Relaxed crystal structures

RhSbS (Pca21), relaxed in r2SCAN+rVV10:
{"group": "Pca2_1", "cell": {"a": 6.056, "b": 6.043, "c": 6.051}, "sites": [["Rh", "4a", 0.9922, 0.2652, 0], ["Sb", "4a", 0.6172, 0.8653, 0.615], ["S", "4a", 0.3801, 0.6273, 0.3786]]}

SrCuSbS3 (Pmn21), relaxed in r2SCAN+rVV10:
{"group": "Pmn2_1", "cell": {"a": 8.044, "b": 8.027, "c": 8.526}, "sites": [["Sr", "2a", 0, 0.0819, 0.989], ["Sr", "2a", 0, 0.4344, 0.6742], ["Sb", "2a", 0, 0.9415, 0.5534], ["Sb", "2a", 0, 0.5127, 0.1593], ["Cu", "4b", 0.2543, 0.2813, 0.4223], ["S", "2a", 0, 0.2477, 0.3022], ["S", "2a", 0, 0.7759, 0.7991], ["S", "4b", 0.2262, 0.12, 0.652], ["S", "4b", 0.2795, 0.5752, 0.4767]]}

CaCuSbS3 (Pmn21), relaxed in r2SCAN+rVV10:
{"group": "Pmn2_1", "cell": {"a": 7.818, "b": 7.821, "c": 8.429}, "sites": [["Ca", "2a", 0, 0.0627, 0.989], ["Ca", "2a", 0, 0.4321, 0.685], ["Sb", "2a", 0, 0.9349, 0.5475], ["Sb", "2a", 0, 0.5064, 0.1592], ["Cu", "4b", 0.2461, 0.285, 0.4215], ["S", "2a", 0, 0.2269, 0.2865], ["S", "2a", 0, 0.7696, 0.7979], ["S", "4b", 0.2274, 0.1222, 0.6525], ["S", "4b", 0.2698, 0.5809, 0.4746]]}

SrCuSbSeS2 (Pmn21), relaxed in r2SCAN+rVV10:
{"group": "Pmn2_1", "cell": {"a": 8.119, "b": 8.038, "c": 8.751}, "sites": [["Sr", "2a", 0, 0.0727, 0.989], ["Sr", "2a", 0, 0.4252, 0.6712], ["Sb", "2a", 0, 0.9345, 0.5529], ["Sb", "2a", 0, 0.5065, 0.1565], ["Cu", "4b", 0.2513, 0.2695, 0.4138], ["S", "2a", 0, 0.2424, 0.2945], ["S", "2a", 0, 0.7726, 0.7958], ["S", "4b", 0.2245, 0.1185, 0.6413], ["Se", "4b", 0.2695, 0.5865, 0.4678]]}

KLaCu2Sb2S6 (Pmn21), relaxed in r2SCAN:
{"group": "Pmn2_1", "cell": {"a": 8.232, "b": 8.292, "c": 8.395}, "sites": [["K", "2a", 0, 0.0758, 0.985], ["La", "2a", 0, 0.4253, 0.6489], ["Sb", "2a", 0, 0.9634, 0.5366], ["Sb", "2a", 0, 0.5203, 0.1458], ["Cu", "4b", 0.2652, 0.2812, 0.4022], ["S", "2a", 0, 0.2705, 0.2991], ["S", "2a", 0, 0.7683, 0.7646], ["S", "4b", 0.2175, 0.137, 0.6401], ["S", "4b", 0.2838, 0.5609, 0.4595]]}

KLaCu2Sb2S6 (Pmn21), relaxed in r2SCAN+rVV10:
{"group": "Pmn2_1", "cell": {"a": 8.162, "b": 8.2, "c": 8.326}, "sites": [["K", "2a", 0, 0.0775, 0.985], ["La", "2a", 0, 0.4238, 0.6539], ["Sb", "2a", 0, 0.9606, 0.536], ["Sb", "2a", 0, 0.5209, 0.1503], ["Cu", "4b", 0.2656, 0.2811, 0.4066], ["S", "2a", 0, 0.2669, 0.3027], ["S", "2a", 0, 0.767, 0.7675], ["S", "4b", 0.2199, 0.1337, 0.6447], ["S", "4b", 0.2822, 0.5646, 0.4628]]}

KLaCu2Sb2S6 (Pmn21), relaxed in r2SCAN+rVV10:
{"group": "Pmn2_1", "cell": {"a": 3.916, "b": 11.893, "c": 11.484}, "sites": [["K", "2a", 0, 0.0711, 0.495], ["La", "2a", 0, 0.5749, -0.0022], ["Sb", "2a", 0, 0.7865, 0.6753], ["Sb", "2a", 0, 0.2834, 0.8045], ["Cu", "2a", 0, 0.955, 0.2301], ["Cu", "2a", 0, 0.4723, 0.2758], ["S", "2a", 0, 0.7789, 0.1568], ["S", "2a", 0, 0.3023, 0.3655], ["S", "2a", 0, 0.1426, 0.0471], ["S", "2a", 0, 0.6055, 0.4374], ["S", "2a", 0, 0.9683, 0.7814], ["S", "2a", 0, 0.4675, 0.6919]]}

KLaCu2Sb2S6 (Pmn21), relaxed in r2SCAN+rVV10:
{"group": "Pmn2_1", "cell": {"a": 8.041, "b": 7.792, "c": 8.642}, "sites": [["La", "2a", 0, 0.0955, 0.992], ["K", "2a", 0, 0.432, 0.6812], ["Sb", "2a", 0, 0.9174, 0.5628], ["Sb", "2a", 0, 0.513, 0.1644], ["Cu", "4b", 0.2524, 0.278, 0.4343], ["S", "2a", 0, 0.2425, 0.3118], ["S", "2a", 0, 0.7804, 0.8209], ["S", "4b", 0.2322, 0.1028, 0.6534], ["S", "4b", 0.2806, 0.589, 0.4881]]}
